Relaxed structures from a DFT study of these cases:
- WCl5 adsorbed on a full inhibitor layer of butanethiol (bound by BuSH → C4H9S* + ½ H2; 5.6 per nm²) on bare TiN(100)
- the reaction WCl5 → WCl4* + Cl* at a full inhibitor layer of butanethiol (bound by BuSH → C4H9S* + ½ H2; 5.6 per nm²) on bare TiN(100)
- the reaction [C4H9S]* + WCl5 → Cl* + [C4H9S]WCl4 at a full inhibitor layer of butanethiol (bound by BuSH → C4H9S* + ½ H2; 5.6 per nm²) on bare TiN(100)
- WCl5 adsorbed on a full inhibitor layer of butanethiol (bound by BuSH → C4H9S* + ½ H2; 5.6 per nm²), less one molecule per cell, on bare TiN(100)
- the reaction [C4H9S]* + WCl5 → Cl* + [C4H9S]WCl4 at a full inhibitor layer of butanethiol (bound by BuSH → C4H9S* + ½ H2; 5.6 per nm²), less one molecule per cell, on bare TiN(100)

They can include metastable forms and reference structures, such as a clean host or a free molecule. Learned potentials proposed many of the starting structures, and made any amorphous part.

A slab (C40Cl5H90N80S10Ti80W, net moment 2 μB), relaxed in r2SCAN+rVV10 with the first 80 atoms held:
306
Lattice="13.3585 0 0 0 13.3585 0 0 0 32.5" pbc="T T F"
N 0 0 6
N 6.679 0 6
Ti 4.676 0.668 6
Ti 11.355 0.668 6
N 2.672 1.336 6
N 9.351 1.336 6
Ti 0.668 2.004 6
Ti 7.347 2.004 6
N 5.343 2.672 6
N 12.023 2.672 6
Ti 3.34 3.34 6
Ti 10.019 3.34 6
N 1.336 4.008 6
N 8.015 4.008 6
Ti 6.011 4.676 6
Ti 12.691 4.676 6
N 4.008 5.343 6
N 10.687 5.343 6
Ti 2.004 6.011 6
Ti 8.683 6.011 6
N 0 6.679 6
N 6.679 6.679 6
Ti 4.676 7.347 6
Ti 11.355 7.347 6
N 2.672 8.015 6
N 9.351 8.015 6
Ti 0.668 8.683 6
Ti 7.347 8.683 6
N 5.343 9.351 6
N 12.023 9.351 6
Ti 3.34 10.019 6
Ti 10.019 10.019 6
N 1.336 10.687 6
N 8.015 10.687 6
Ti 6.011 11.355 6
Ti 12.691 11.355 6
N 4.008 12.023 6
N 10.687 12.023 6
Ti 2.004 12.691 6
Ti 8.683 12.691 6
Ti 0 0 8.112
Ti 6.679 0 8.112
N 4.676 0.668 8.112
N 11.355 0.668 8.112
Ti 2.672 1.336 8.112
Ti 9.351 1.336 8.112
N 0.668 2.004 8.112
N 7.347 2.004 8.112
Ti 5.343 2.672 8.112
Ti 12.023 2.672 8.112
N 3.34 3.34 8.112
N 10.019 3.34 8.112
Ti 1.336 4.008 8.112
Ti 8.015 4.008 8.112
N 6.011 4.676 8.112
N 12.691 4.676 8.112
Ti 4.008 5.343 8.112
Ti 10.687 5.343 8.112
N 2.004 6.011 8.112
N 8.683 6.011 8.112
Ti 0 6.679 8.112
Ti 6.679 6.679 8.112
N 4.676 7.347 8.112
N 11.355 7.347 8.112
Ti 2.672 8.015 8.112
Ti 9.351 8.015 8.112
N 0.668 8.683 8.112
N 7.347 8.683 8.112
Ti 5.343 9.351 8.112
Ti 12.023 9.351 8.112
N 3.34 10.019 8.112
N 10.019 10.019 8.112
Ti 1.336 10.687 8.112
Ti 8.015 10.687 8.112
N 6.011 11.355 8.112
N 12.691 11.355 8.112
Ti 4.008 12.023 8.112
Ti 10.687 12.023 8.112
N 2.004 12.691 8.112
N 8.683 12.691 8.112
Ti 4.66 0.654 10.239
Ti 11.371 0.67 10.226
Ti 0.677 1.996 10.243
Ti 7.329 1.996 10.232
Ti 3.317 3.312 10.229
N 1.32 4.003 10.239
Ti 5.985 4.66 10.24
Ti 12.672 4.682 10.243
N 10.684 5.355 10.25
Ti 1.997 5.997 10.216
Ti 8.691 6.021 10.229
N 13.349 6.676 10.242
Ti 4.683 7.339 10.204
Ti 11.353 7.377 10.24
Ti 0.65 8.669 10.224
Ti 7.336 8.677 10.245
Ti 3.345 10.004 10.22
Ti 10.049 10.033 10.229
Ti 6.04 11.374 10.229
Ti 12.678 11.356 10.22
Ti 2.023 12.723 10.208
Ti 8.695 12.676 10.235
N 0.007 0.001 10.278
N 6.685 0 10.267
N 2.673 1.335 10.26
N 9.35 1.336 10.275
N 5.328 2.656 10.27
N 12.02 2.677 10.273
Ti 10.013 3.346 10.26
N 8.003 4.011 10.271
N 3.992 5.335 10.263
N 6.678 6.665 10.272
N 2.668 8.004 10.259
N 9.346 8.031 10.275
N 5.345 9.359 10.264
N 12.033 9.357 10.258
N 1.337 10.685 10.253
N 8.029 10.674 10.277
N 4.02 12.005 10.264
N 10.695 12.032 10.26
N 3.289 3.354 12.247
N 8.714 6.066 12.249
N 4.702 7.365 12.216
N 2.06 12.686 12.182
N 4.663 0.597 12.303
N 11.39 0.7 12.273
Ti 9.34 1.319 12.311
N 0.677 1.995 12.305
N 7.34 2.035 12.31
Ti 1.303 4.004 12.322
N 5.898 4.631 12.267
N 12.669 4.686 12.318
Ti 10.691 5.365 12.346
N 1.969 5.99 12.259
Ti 0.005 6.701 12.315
N 11.361 7.41 12.325
Ti 2.686 7.973 12.323
N 7.261 8.637 12.283
N 0.702 8.669 12.298
N 3.269 9.969 12.272
N 10.087 10.061 12.265
Ti 1.337 10.649 12.258
N 6.089 11.369 12.268
N 12.725 11.375 12.267
N 8.702 12.65 12.29
Ti 0.039 0.016 12.411
Ti 5.293 2.644 12.377
Ti 11.981 2.691 12.367
N 9.992 3.348 12.377
Ti 8.001 4.007 12.373
Ti 3.983 5.37 12.411
Ti 6.671 6.64 12.384
Ti 9.342 8.053 12.393
Ti 5.322 9.37 12.358
Ti 8.048 10.659 12.387
Ti 4.027 11.996 12.377
Ti 12.04 9.376 12.531
Ti 10.708 12.058 12.475
Ti 6.713 13.35 12.47
Ti 2.681 1.305 12.749
S 3.94 2.459 14.54
S 7.571 5.27 14.463
S 8.812 9.343 14.53
S 4.831 10.854 14.5
S 1.491 13.16 14.532
S 3.957 6.738 14.566
S 7.222 0.701 14.714
Cl 10.671 5.754 14.745
S 10.931 12.948 14.678
H 9.451 3.309 14.826
Cl 1.173 3.834 14.75
Cl 0.246 6.785 14.837
S 12.612 9.995 14.76
H 6.505 8.876 15.006
S 11.777 2.854 15.183
H 5.479 4.479 15.376
H 7.558 7.508 15.388
H 2.584 10.8 15.394
H 9.788 1.694 15.469
C 7.447 8.589 15.477
C 9.998 2.758 15.592
C 6.517 4.47 15.709
H 3.452 9.281 15.683
C 3.54 10.369 15.702
H 6.84 3.426 15.756
H 10.211 10.935 15.761
H 7.39 11.972 15.939
H 4.124 0.531 15.962
W 12.66 4.896 15.98
H 2.307 5.748 16.036
H 11.631 8.123 15.959
C 10.237 11.981 16.047
C 4.341 1.595 16.081
C 3.334 6.077 16.146
H 9.203 12.307 16.128
H 5.84 12.732 16.118
C 6.908 12.937 16.116
H 5.414 1.708 16.227
C 12.06 9.082 16.241
C 1.195 13.124 16.335
H 3.929 5.187 16.361
H 0.771 12.118 16.446
H 11.25 9.684 16.65
H 2.207 13.086 16.749
H 12.681 0.696 16.814
H 0.68 1.771 16.979
C 9.57 3.228 16.967
H 9.603 4.318 17.015
C 7.442 8.972 16.95
H 4.129 11.957 17.026
C 0.361 0.741 17.136
H 2.5 2.086 17.089
H 8.517 2.943 17.053
C 6.717 5.17 17.051
H 7.77 5.446 17.148
H 6.152 6.11 17.064
H 0.348 8.012 17.138
H 7.451 10.062 17.066
C 3.963 10.875 17.082
C 3.57 2.222 17.231
H 3.719 3.305 17.212
H 4.429 7.625 17.17
H 2.688 7.849 17.158
H 0.524 9.751 17.18
C 3.472 7.095 17.27
C 13.156 8.942 17.296
H 4.936 10.44 17.335
H 11.967 11.806 17.319
C 7.329 0.206 17.436
H 6.482 8.63 17.364
H 9.528 8.752 17.414
C 10.942 12.19 17.376
H 8.42 0.283 17.5
H 6.964 1.238 17.48
H 8.625 7.276 17.53
H 11.026 13.258 17.583
Cl 0.704 4.301 17.745
Cl 11.445 5.942 17.695
C 8.572 8.345 17.753
H 11.399 2.873 18.042
H 2.032 11.107 18.01
H 10.26 1.546 18.091
C 10.335 2.637 18.136
H 6.89 3.366 18.2
H 5.284 4.048 18.21
H 2.739 9.525 18.218
C 2.974 10.59 18.206
C 6.342 4.313 18.253
H 10.25 10.435 18.414
H 9.123 11.76 18.429
C 10.185 11.519 18.519
C 0.512 0.35 18.61
H 3.747 0.606 18.633
C 3.998 1.672 18.585
H 7.1 11.756 18.599
H 5.687 12.773 18.562
C 6.776 12.802 18.637
H 5.087 1.727 18.671
H 4.043 5.575 18.664
C 3.398 6.457 18.656
H 11.667 8.383 18.746
C 12.59 8.967 18.716
H 0.201 12.663 18.732
H 2.386 6.086 18.838
H 1.578 0.366 18.863
H 12.318 9.994 18.97
C 8.405 8.548 19.252
H 12.034 1.127 19.452
H 0.005 2.274 19.482
C 9.825 3.129 19.481
H 0.474 7.392 19.525
H 8.32 9.608 19.504
C 13.108 1.22 19.597
H 8.772 2.872 19.623
H 9.921 4.214 19.552
C 6.655 5.004 19.572
H 7.716 5.254 19.636
H 4.801 7.837 19.575
H 7.499 8.052 19.611
C 3.509 11.009 19.569
H 3.674 12.088 19.619
H 2.271 2.407 19.678
H 6.09 5.932 19.673
C 3.359 2.41 19.753
H 3.677 3.456 19.773
C 3.821 7.394 19.779
H 9.251 8.139 19.809
C 0.203 8.427 19.752
H 1.119 9.02 19.774
H 4.462 10.518 19.786
H 3.114 8.213 19.91
C 10.672 11.93 19.902
C 7.184 0.071 19.962
H 6.818 1.099 20.036
H 11.74 11.742 20.029
H 8.271 0.104 20.065
H 10.511 12.997 20.074
H 10.39 2.691 20.306
H 6.407 4.369 20.426
H 2.81 10.749 20.367
H 13.33 0.925 20.626
H 3.635 1.958 20.709
H 3.886 6.864 20.731
H 10.142 11.383 20.684
H 13.13 8.448 20.755
H 6.783 12.872 20.81

A slab (C36ClH81N80S9Ti80), relaxed in r2SCAN+rVV10 with the first 80 atoms held:
287
Lattice="13.3585 0 0 0 13.3585 0 0 0 32.5" pbc="T T F"
N 0 0 6
N 6.679 0 6
Ti 4.676 0.668 6
Ti 11.355 0.668 6
N 2.672 1.336 6
N 9.351 1.336 6
Ti 0.668 2.004 6
Ti 7.347 2.004 6
N 5.343 2.672 6
N 12.023 2.672 6
Ti 3.34 3.34 6
Ti 10.019 3.34 6
N 1.336 4.008 6
N 8.015 4.008 6
Ti 6.011 4.676 6
Ti 12.691 4.676 6
N 4.008 5.343 6
N 10.687 5.343 6
Ti 2.004 6.011 6
Ti 8.683 6.011 6
N 0 6.679 6
N 6.679 6.679 6
Ti 4.676 7.347 6
Ti 11.355 7.347 6
N 2.672 8.015 6
N 9.351 8.015 6
Ti 0.668 8.683 6
Ti 7.347 8.683 6
N 5.343 9.351 6
N 12.023 9.351 6
Ti 3.34 10.019 6
Ti 10.019 10.019 6
N 1.336 10.687 6
N 8.015 10.687 6
Ti 6.011 11.355 6
Ti 12.691 11.355 6
N 4.008 12.023 6
N 10.687 12.023 6
Ti 2.004 12.691 6
Ti 8.683 12.691 6
Ti 0 0 8.112
Ti 6.679 0 8.112
N 4.676 0.668 8.112
N 11.355 0.668 8.112
Ti 2.672 1.336 8.112
Ti 9.351 1.336 8.112
N 0.668 2.004 8.112
N 7.347 2.004 8.112
Ti 5.343 2.672 8.112
Ti 12.023 2.672 8.112
N 3.34 3.34 8.112
N 10.019 3.34 8.112
Ti 1.336 4.008 8.112
Ti 8.015 4.008 8.112
N 6.011 4.676 8.112
N 12.691 4.676 8.112
Ti 4.008 5.343 8.112
Ti 10.687 5.343 8.112
N 2.004 6.011 8.112
N 8.683 6.011 8.112
Ti 0 6.679 8.112
Ti 6.679 6.679 8.112
N 4.676 7.347 8.112
N 11.355 7.347 8.112
Ti 2.672 8.015 8.112
Ti 9.351 8.015 8.112
N 0.668 8.683 8.112
N 7.347 8.683 8.112
Ti 5.343 9.351 8.112
Ti 12.023 9.351 8.112
N 3.34 10.019 8.112
N 10.019 10.019 8.112
Ti 1.336 10.687 8.112
Ti 8.015 10.687 8.112
N 6.011 11.355 8.112
N 12.691 11.355 8.112
Ti 4.008 12.023 8.112
Ti 10.687 12.023 8.112
N 2.004 12.691 8.112
N 8.683 12.691 8.112
Ti 11.365 0.663 10.223
Ti 0.683 1.951 10.245
Ti 7.327 2.009 10.226
Ti 3.34 3.323 10.219
Ti 9.971 3.346 10.245
N 1.315 4.001 10.248
Ti 5.999 4.652 10.222
Ti 12.65 4.705 10.223
Ti 1.991 6.021 10.219
Ti 8.709 6.004 10.229
N 6.682 6.674 10.242
Ti 11.333 7.336 10.232
Ti 4.668 7.358 10.2
N 2.674 8.007 10.25
Ti 0.663 8.655 10.203
Ti 7.346 8.698 10.214
Ti 3.359 10.005 10.214
Ti 10.058 10.018 10.23
N 1.346 10.685 10.238
Ti 6.04 11.37 10.226
Ti 12.702 11.387 10.222
Ti 2.017 12.726 10.224
Ti 8.709 12.676 10.238
N 0.005 0 10.288
N 6.689 0.005 10.271
Ti 4.657 0.669 10.257
N 2.674 1.338 10.298
N 9.342 1.333 10.279
N 5.327 2.664 10.293
N 12.017 2.677 10.254
N 7.999 4.015 10.264
N 3.993 5.348 10.263
N 10.674 5.337 10.268
N 13.342 6.68 10.267
N 9.347 8.022 10.265
N 12.038 9.347 10.269
N 5.351 9.364 10.251
N 8.04 10.677 10.266
N 4.022 12.016 10.274
N 10.706 12.022 10.255
N 7.31 2.045 12.23
Ti 11.997 2.684 12.237
Ti 1.31 4.023 12.22
Ti 6.68 6.687 12.228
N 4.728 7.388 12.216
N 0.736 8.689 12.222
N 7.286 8.661 12.243
Ti 1.36 10.664 12.208
N 2.036 12.647 12.241
N 11.347 0.724 12.262
N 3.286 3.396 12.253
N 5.949 4.709 12.282
N 12.688 4.675 12.329
N 1.925 5.987 12.286
N 8.674 6.037 12.332
N 11.298 7.336 12.297
N 3.297 9.976 12.273
N 10.108 10.039 12.296
N 12.756 11.324 12.311
N 6.099 11.379 12.269
N 8.749 12.611 12.278
Ti 6.707 0.008 12.385
N 4.695 0.609 12.356
Ti 9.302 1.319 12.369
N 0.644 2.024 12.371
N 9.978 3.315 12.359
Ti 3.988 5.385 12.367
Ti 13.329 6.713 12.358
Ti 2.694 7.969 12.355
Ti 9.359 8.038 12.384
Ti 12.053 9.326 12.387
Ti 5.329 9.39 12.353
Ti 8.067 10.641 12.357
Ti 4.061 11.987 12.376
Ti 10.736 12.042 12.365
Ti 5.296 2.696 12.459
Ti 7.978 4.012 12.466
Ti 10.659 5.339 12.453
Ti 2.663 1.316 12.671
Ti 13.341 13.334 12.676
S 7.775 0.794 14.493
S 3.69 6.796 14.467
S 13.027 8.357 14.549
S 4.893 10.776 14.534
S 1.578 0.042 14.577
S 3.884 2.463 14.581
S 8.818 9.226 14.552
S 11.567 12.915 14.576
S 7.092 4.275 14.696
H 6.627 8.236 14.659
Cl 10.798 5.097 14.776
H 2.662 9.969 14.994
H 2.016 5.282 15.348
C 7.501 8.215 15.322
H 7.869 7.184 15.359
H 8.993 12.254 15.388
H 12.715 1.939 15.507
H 11.282 10.749 15.509
H 5.544 1.041 15.558
H 11.08 7.352 15.551
C 3.581 10.077 15.583
H 12.969 11.25 15.634
H 7.243 12.103 15.602
H 0.795 2.95 15.695
C 2.565 6.147 15.738
C 8.088 12.796 15.671
H 3.925 0.394 15.785
C 4.522 1.306 15.839
H 9.043 3.394 15.84
C 11.936 11.583 15.773
C 11.869 8.01 15.912
H 3.899 9.067 15.855
H 1.839 6.931 15.964
C 1.116 0.862 16.135
C 0.245 2.103 16.125
C 8.027 3.662 16.133
H 11.403 8.954 16.191
H 7.518 2.747 16.441
H 2.984 11.905 16.538
H 2.058 1.073 16.647
H 0.623 0.071 16.705
H 4.11 5.004 16.7
C 7.086 8.672 16.712
H 6.695 9.695 16.661
H 13.103 6.49 16.79
C 3.321 10.905 16.828
H 8.689 5.504 17.006
C 3.373 5.768 16.971
H 6.251 8.03 17.024
C 8.187 0.016 17.077
H 11.347 3.464 17.051
C 12.585 7.401 17.105
H 1.362 10.087 17.124
H 9.115 0.594 17.176
H 7.375 0.737 17.225
C 4.487 1.912 17.239
C 11.671 12.014 17.211
H 5.294 2.648 17.339
H 12.733 4.517 17.25
C 8.024 4.674 17.267
H 3.943 6.645 17.302
H 10.683 12.476 17.274
H 3.553 2.469 17.389
H 7.018 5.1 17.38
H 4.256 11.035 17.386
H 0.003 8.091 17.459
H 8.99 9.295 17.469
H 12.381 12.79 17.509
C 13.17 2.421 17.555
C 12.249 3.622 17.645
H 8.668 7.589 17.67
C 8.206 8.579 17.738
C 2.27 10.25 17.716
H 1.97 4.368 17.798
H 10.974 6.25 17.933
H 12.663 1.542 17.969
H 2.618 9.252 18.013
H 10.962 10.133 17.962
H 12.699 10.315 18.042
H 8.874 11.562 18.036
H 7.141 11.78 18.047
H 5.484 0.209 18.104
C 2.497 5.275 18.115
H 3.746 0.169 18.249
H 0.701 2.575 18.178
C 11.624 7.076 18.245
C 11.756 10.85 18.193
C 8.09 12.316 18.167
C 4.611 0.836 18.316
H 1.723 6.021 18.324
H 10.965 7.933 18.42
H 9.463 3.621 18.472
C 8.462 4.049 18.588
H 11.951 3.824 18.676
H 1.529 12.048 18.676
H 7.798 3.208 18.822
C 1.951 11.078 18.953
H 4.101 4.282 19.179
C 7.732 8.824 19.162
H 7.258 9.804 19.26
C 3.303 5 19.377
H 13.009 5.871 19.407
H 9.121 5.888 19.533
C 12.343 6.725 19.541
H 6.998 8.071 19.461
H 2.854 11.268 19.539
H 1.231 10.578 19.603
C 11.637 11.29 19.644
C 8.169 12.925 19.56
H 9.106 0.114 19.694
H 7.355 0.277 19.719
C 4.708 1.407 19.723
C 8.454 5.047 19.738
H 3.769 5.917 19.746
H 5.564 2.082 19.817
H 10.675 11.769 19.831
H 7.451 5.455 19.893
H 12.951 7.567 19.885
H 8.559 8.781 19.875
H 12.421 12.005 19.905
H 3.813 1.98 19.976
H 2.678 4.598 20.177
H 11.638 6.475 20.337
H 11.721 10.44 20.325
H 8.109 12.165 20.341
H 4.822 0.618 20.468
H 8.775 4.586 20.674

A molecule (C4Cl4H9SW, net moment 1 μB), relaxed in r2SCAN+rVV10:
19
C4Cl4H9SW
C 0.851 -0.656 2.878
C 0.173 -1.204 1.63
C -0.306 -0.091 0.703
C -0.981 -0.655 -0.536
S -1.585 0.657 -1.662
H 1.717 -0.045 2.615
H 0.165 -0.03 3.453
H 1.194 -1.46 3.53
H -0.676 -1.835 1.914
H 0.868 -1.849 1.082
H -1.002 0.564 1.236
H 0.544 0.526 0.4
H -1.889 -1.205 -0.275
H -0.319 -1.312 -1.096
W -0.005 1.562 -2.954
Cl 1.647 0.085 -2.249
Cl 1.105 3.248 -1.953
Cl 0.11 0.65 -5.013
Cl -1.612 3.05 -3.702

A slab (C36Cl5H81N80S9Ti80W, net moment 1.4 μB), relaxed in r2SCAN+rVV10 with the first 80 atoms held:
292
Lattice="13.3585 0 0 0 13.3585 0 0 0 30" pbc="T T F"
N 0 0 6
N 6.679 0 6
Ti 4.676 0.668 6
Ti 11.355 0.668 6
N 2.672 1.336 6
N 9.351 1.336 6
Ti 0.668 2.004 6
Ti 7.347 2.004 6
N 5.343 2.672 6
N 12.023 2.672 6
Ti 3.34 3.34 6
Ti 10.019 3.34 6
N 1.336 4.008 6
N 8.015 4.008 6
Ti 6.011 4.676 6
Ti 12.691 4.676 6
N 4.008 5.343 6
N 10.687 5.343 6
Ti 2.004 6.011 6
Ti 8.683 6.011 6
N 0 6.679 6
N 6.679 6.679 6
Ti 4.676 7.347 6
Ti 11.355 7.347 6
N 2.672 8.015 6
N 9.351 8.015 6
Ti 0.668 8.683 6
Ti 7.347 8.683 6
N 5.343 9.351 6
N 12.023 9.351 6
Ti 3.34 10.019 6
Ti 10.019 10.019 6
N 1.336 10.687 6
N 8.015 10.687 6
Ti 6.011 11.355 6
Ti 12.691 11.355 6
N 4.008 12.023 6
N 10.687 12.023 6
Ti 2.004 12.691 6
Ti 8.683 12.691 6
Ti 0 0 8.112
Ti 6.679 0 8.112
N 4.676 0.668 8.112
N 11.355 0.668 8.112
Ti 2.672 1.336 8.112
Ti 9.351 1.336 8.112
N 0.668 2.004 8.112
N 7.347 2.004 8.112
Ti 5.343 2.672 8.112
Ti 12.023 2.672 8.112
N 3.34 3.34 8.112
N 10.019 3.34 8.112
Ti 1.336 4.008 8.112
Ti 8.015 4.008 8.112
N 6.011 4.676 8.112
N 12.691 4.676 8.112
Ti 4.008 5.343 8.112
Ti 10.687 5.343 8.112
N 2.004 6.011 8.112
N 8.683 6.011 8.112
Ti 0 6.679 8.112
Ti 6.679 6.679 8.112
N 4.676 7.347 8.112
N 11.355 7.347 8.112
Ti 2.672 8.015 8.112
Ti 9.351 8.015 8.112
N 0.668 8.683 8.112
N 7.347 8.683 8.112
Ti 5.343 9.351 8.112
Ti 12.023 9.351 8.112
N 3.34 10.019 8.112
N 10.019 10.019 8.112
Ti 1.336 10.687 8.112
Ti 8.015 10.687 8.112
N 6.011 11.355 8.112
N 12.691 11.355 8.112
Ti 4.008 12.023 8.112
Ti 10.687 12.023 8.112
N 2.004 12.691 8.112
N 8.683 12.691 8.112
Ti 4.689 0.653 10.216
Ti 11.374 0.676 10.224
N 2.669 1.339 10.24
Ti 0.633 1.996 10.219
Ti 7.36 2.024 10.242
Ti 10.035 3.312 10.247
Ti 3.354 3.355 10.247
Ti 5.997 4.662 10.239
Ti 12.689 4.676 10.219
N 10.681 5.342 10.241
Ti 1.986 6.019 10.225
Ti 8.669 6.02 10.212
Ti 4.687 7.336 10.237
Ti 11.341 7.366 10.221
Ti 0.678 8.692 10.223
Ti 7.329 8.676 10.235
Ti 3.329 10 10.233
Ti 10.025 10.03 10.219
Ti 6.025 11.357 10.222
Ti 12.676 11.351 10.238
Ti 2.016 12.671 10.209
Ti 8.675 12.696 10.247
N 6.684 0.012 10.269
N 9.359 1.328 10.279
N 5.345 2.663 10.271
N 12.023 2.679 10.251
N 1.335 4.002 10.251
N 8.019 4.013 10.279
N 3.996 5.347 10.274
N 6.675 6.667 10.273
N 13.344 6.689 10.262
N 2.676 8.002 10.272
N 9.339 8.029 10.261
N 12.026 9.349 10.267
N 5.336 9.353 10.269
N 1.329 10.689 10.265
N 8.019 10.681 10.269
N 4.016 12.004 10.261
N 10.683 12.036 10.271
N 0.011 13.345 10.274
N 4.615 0.618 12.244
N 11.433 0.686 12.238
Ti 2.68 1.337 12.22
Ti 10.684 5.343 12.225
N 8.731 6.052 12.241
N 10.078 10.055 12.248
N 2.074 12.705 12.233
N 0.696 1.984 12.336
N 7.421 2.037 12.297
Ti 1.313 4.011 12.257
N 5.939 4.638 12.302
N 12.68 4.721 12.312
N 1.913 5.987 12.276
N 11.276 7.332 12.271
N 4.729 7.373 12.274
N 7.276 8.648 12.294
N 0.723 8.712 12.258
N 3.271 9.98 12.29
N 12.624 11.326 12.299
N 6.072 11.385 12.252
N 8.611 12.66 12.292
Ti 6.665 0.037 12.372
Ti 9.384 1.326 12.387
Ti 5.339 2.663 12.386
N 3.33 3.333 12.425
N 10.028 3.342 12.405
Ti 8.022 4.021 12.396
Ti 3.989 5.339 12.392
Ti 6.698 6.646 12.382
Ti 13.335 6.707 12.371
Ti 2.68 7.978 12.374
Ti 9.333 8.05 12.371
Ti 12.034 9.327 12.369
Ti 5.337 9.363 12.381
Ti 1.332 10.71 12.38
Ti 8.026 10.677 12.373
Ti 4.03 11.982 12.362
Ti 10.683 12.045 12.389
Ti 0.029 13.329 12.388
Ti 12.066 2.67 12.474
S 10.241 0.078 14.497
S 6.039 1.46 14.512
S 7.662 5.399 14.528
S 3.581 6.653 14.518
S 12.94 8.044 14.504
S 8.953 9.451 14.499
S 4.938 10.759 14.503
S 0.947 12.121 14.498
H 3.946 0.287 14.73
S 12.549 2.76 14.785
H 8.033 12.6 15.019
H 1.406 5.763 15.111
H 10.76 7.175 15.108
H 2.774 9.888 15.139
H 10.199 2.899 15.233
H 5.518 4.544 15.225
H 10.913 4.508 15.155
H 6.787 8.626 15.177
H 12.128 11.315 15.154
H 3.373 2.661 15.263
C 4.574 0.878 15.412
C 11.061 3.494 15.55
C 2.351 5.918 15.647
C 11.71 7.322 15.637
C 8.936 12.827 15.598
C 6.47 4.727 15.734
C 7.743 8.791 15.687
C 3.723 10.057 15.662
C 13.073 11.496 15.68
H 2.731 4.937 15.948
H 12.089 6.34 15.937
C 3.76 1.993 16.048
H 8.115 7.813 16.001
H 4.105 9.077 15.959
H 0.08 10.528 16.032
H 9.289 11.886 16.024
H 6.859 3.76 16.061
H 4.926 0.179 16.174
H 1.999 0.776 16.225
H 8.28 1.413 16.198
H 12.496 0.059 16.453
H 1.729 7.771 16.521
H 11.074 9.164 16.536
H 7.133 10.665 16.537
H 5.886 6.623 16.552
H 3.035 11.884 16.56
C 8.635 0.495 16.677
H 4.404 2.608 16.686
H 1.264 3.122 16.7
C 12.876 12.464 16.838
C 2.604 1.427 16.867
C 6.286 5.67 16.912
C 2.154 6.82 16.858
C 11.523 8.218 16.855
C 7.575 9.724 16.877
C 3.525 10.956 16.873
C 11.139 3.525 17.067
H 6.753 12.911 17.104
H 9.557 0.75 17.212
H 9.02 3.324 17.346
H 9.571 4.981 17.264
H 3.135 7.051 17.289
H 12.507 8.46 17.27
H 8.563 9.968 17.287
H 4.504 11.237 17.281
H 0.485 12.678 17.305
H 11.384 2.522 17.436
H 11.962 4.174 17.391
H 7.266 5.884 17.357
H 10.97 11.646 17.418
C 1.726 2.505 17.474
H 0.294 5.947 17.514
H 9.68 7.332 17.536
H 4.378 4.899 17.551
H 5.727 8.869 17.565
H 1.733 9.977 17.551
C 7.583 0 17.664
H 3.01 0.793 17.664
C 9.821 3.997 17.673
C 1.271 6.208 17.941
C 10.672 7.57 17.94
C 11.927 11.902 17.891
H 6.579 1.892 17.956
C 5.364 5.1 17.986
C 6.715 9.111 17.975
C 2.704 10.278 17.964
H 0.923 2.07 18.071
H 2.313 3.154 18.128
H 11.124 6.613 18.224
H 5.751 4.13 18.32
H 1.711 5.266 18.282
H 7.154 8.158 18.285
H 3.202 9.349 18.265
H 12.334 10.959 18.276
H 8.006 12.551 18.271
C 7.054 1.111 18.559
H 11.273 0.453 18.687
H 0.646 8.09 18.832
H 4.819 6.999 18.885
H 10.084 9.417 18.921
H 6.1 10.97 18.918
H 1.97 12.091 18.908
C 11.698 12.869 19.044
H 7.862 1.579 19.128
C 1.092 7.138 19.133
C 9.855 4.05 19.194
C 5.219 6.027 19.185
C 10.531 8.452 19.174
C 6.56 10.017 19.189
C 2.495 11.172 19.176
H 6.313 0.742 19.27
H 12.636 13.109 19.55
H 10.089 3.069 19.614
H 8.894 4.369 19.604
H 10.619 4.744 19.551
H 2.054 7.356 19.603
H 11.506 8.65 19.625
H 7.531 10.236 19.639
H 3.449 11.464 19.622
H 6.187 6.205 19.66
H 11.014 12.455 19.787
H 4.55 5.606 19.936
H 0.456 6.686 19.896
H 9.903 7.98 19.932
H 1.909 10.671 19.95
H 5.936 9.55 19.953
Cl 3.954 2.725 20.42
Cl 0.104 3.601 20.494
Cl 1.502 0.732 21
W 2 2.955 21.542
Cl 2.519 5.201 21.919
Cl 1.938 2.515 23.723
